Relaxed structures from a DFT study of W in place of Ti at the 180° domain wall on (100) in tetragonal PbTiO3

They can include metastable forms and reference structures, such as a clean host or a free molecule. Learned potentials proposed many of the starting structures, and made any amorphous part.

The defect with the wall at one place (O108Pb36Ti35W, charge +2), relaxed in r2SCAN+rVV10:
180
Lattice="8.2658 0 0 0 7.8106 0 0.0004 0.0001 35.1343" pbc="T T T"
O 2.094 1.888 0
O 6.227 1.889 0
O 2.095 5.794 0.001
O 6.227 5.793 0
Pb 4.07 0.166 0.054
Pb 8.203 0.166 0.055
Pb 4.071 4.071 0.054
Pb 8.201 4.071 0.055
O 0.103 1.937 1.912
O 4.236 1.936 1.912
O 2.184 3.893 1.949
O 6.316 3.893 1.949
O 0.103 5.841 1.912
O 4.236 5.842 1.912
O 2.183 7.798 1.95
O 6.317 7.799 1.949
Ti 1.91 2.008 1.957
Ti 6.043 2.008 1.957
Ti 1.91 5.913 1.956
Ti 6.043 5.913 1.957
Pb 3.788 0.033 3.926
Pb 7.92 0.03 3.927
O 2.202 1.94 3.902
O 6.333 1.939 3.901
Pb 3.789 3.936 3.926
Pb 7.92 3.938 3.927
O 2.201 5.844 3.901
O 6.334 5.845 3.901
O 0.102 1.948 5.847
O 4.236 1.947 5.849
O 6.329 3.901 5.85
O 0.104 5.852 5.846
O 4.234 5.853 5.848
O 6.33 7.807 5.85
Ti 1.873 1.958 5.857
Ti 6.008 1.958 5.854
O 2.199 3.902 5.852
Ti 1.875 5.863 5.851
Ti 6.005 5.863 5.858
O 2.198 7.807 5.852
Pb 3.781 0.007 7.803
Pb 7.911 -0.001 7.804
O 2.193 1.947 7.807
O 6.323 1.947 7.803
Pb 3.781 3.902 7.804
Pb 7.91 3.909 7.804
O 2.19 5.853 7.806
O 6.323 5.853 7.805
Ti 6.006 1.95 9.745
Ti 1.871 5.855 9.737
O 0.096 1.948 9.755
Ti 1.865 1.95 9.754
O 4.233 1.948 9.761
O 2.191 3.901 9.763
O 6.323 3.901 9.758
O 0.1 5.853 9.757
O 4.227 5.853 9.765
Ti 5.998 5.855 9.756
O 2.191 7.805 9.764
O 6.324 7.805 9.758
Pb 3.781 0.003 11.678
O 2.191 1.947 11.715
O 6.324 1.947 11.705
Pb 3.781 3.894 11.679
Pb 7.915 3.916 11.685
O 2.184 5.852 11.714
O 6.329 5.852 11.71
Pb 7.914 7.791 11.686
Ti 6.031 1.947 13.627
Ti 1.879 5.852 13.618
O 0.088 1.947 13.668
Ti 1.859 1.947 13.656
O 4.244 1.946 13.678
O 2.204 3.901 13.676
O 6.319 3.898 13.664
O 0.115 5.851 13.66
O 4.231 5.852 13.674
Ti 6.004 5.852 13.666
O 2.203 7.803 13.676
O 6.319 7.805 13.664
Pb 3.854 0.071 15.514
Pb 3.852 3.826 15.516
Pb 7.875 0.023 15.6
O 2.222 1.945 15.61
O 6.32 1.945 15.603
Pb 7.874 3.873 15.6
O 6.316 5.851 15.617
O 2.205 5.85 15.653
O 4.208 1.944 17.548
O 2.169 3.945 17.533
O 6.303 3.909 17.539
O 0.167 5.85 17.547
O 2.167 7.756 17.536
O 6.305 7.791 17.539
O 0.131 1.945 17.551
Ti 5.978 1.948 17.578
Ti 1.892 1.952 17.584
W 1.957 5.855 17.569
O 4.141 5.851 17.556
Ti 5.926 5.854 17.578
O 2.165 5.845 19.44
O 2.182 1.942 19.484
O 6.29 1.941 19.492
O 6.29 5.846 19.477
Pb 7.862 0.024 19.582
Pb 7.86 3.885 19.582
Pb 3.857 0.08 19.701
Pb 3.855 3.834 19.703
O 0.015 1.941 21.445
O 4.185 1.94 21.423
O 2.101 3.895 21.41
O 6.212 3.892 21.415
O 0.045 5.845 21.448
O 4.171 5.844 21.429
O 2.1 7.798 21.406
O 6.211 7.8 21.416
Ti 1.829 1.96 21.503
Ti 6.021 1.961 21.537
Ti 1.848 5.866 21.542
Ti 5.988 5.867 21.503
O 1.918 1.93 23.406
O 6.065 1.934 23.419
O 1.93 5.84 23.411
O 6.058 5.836 23.412
Pb 0.081 0.035 23.545
Pb 0.076 3.942 23.541
Pb 4.214 0.028 23.558
Pb 4.214 3.947 23.555
O 3.957 1.944 25.317
O 8.092 1.944 25.327
O 1.871 3.899 25.335
O 6.003 3.897 25.342
O 3.956 5.849 25.321
O 8.095 5.849 25.32
O 1.871 7.801 25.337
O 6.002 7.803 25.34
Ti 2.158 1.965 25.4
Ti 6.294 1.964 25.417
Ti 2.156 5.87 25.421
Ti 6.296 5.869 25.403
O 1.876 1.943 27.31
O 6.009 1.941 27.315
O 1.88 5.847 27.313
O 6.009 5.848 27.312
Pb 0.284 0.015 27.417
Pb 4.418 0.006 27.417
Pb 0.284 3.909 27.417
Pb 4.418 3.917 27.417
O 3.987 1.943 29.265
O 8.118 1.942 29.262
Ti 2.212 1.958 29.316
Ti 6.342 1.957 29.32
O 1.892 3.897 29.251
O 6.026 3.897 29.251
O 3.986 5.847 29.265
O 8.12 5.848 29.263
Ti 2.21 5.863 29.322
Ti 6.345 5.863 29.315
O 1.893 7.803 29.25
O 6.025 7.803 29.252
O 1.91 1.933 31.22
O 6.045 1.932 31.221
O 1.911 5.838 31.221
O 6.044 5.838 31.22
Pb 0.311 0.034 31.301
Pb 4.445 0.031 31.301
Pb 0.311 3.936 31.301
Pb 4.444 3.939 31.3
O 4.029 1.927 33.195
O 8.162 1.926 33.194
Ti 2.216 2.002 33.216
Ti 6.348 2.002 33.217
O 1.964 3.886 33.154
O 6.098 3.886 33.155
O 4.028 5.831 33.194
O 8.162 5.832 33.194
Ti 2.215 5.907 33.217
Ti 6.349 5.907 33.215
O 1.965 7.792 33.154
O 6.097 7.792 33.155
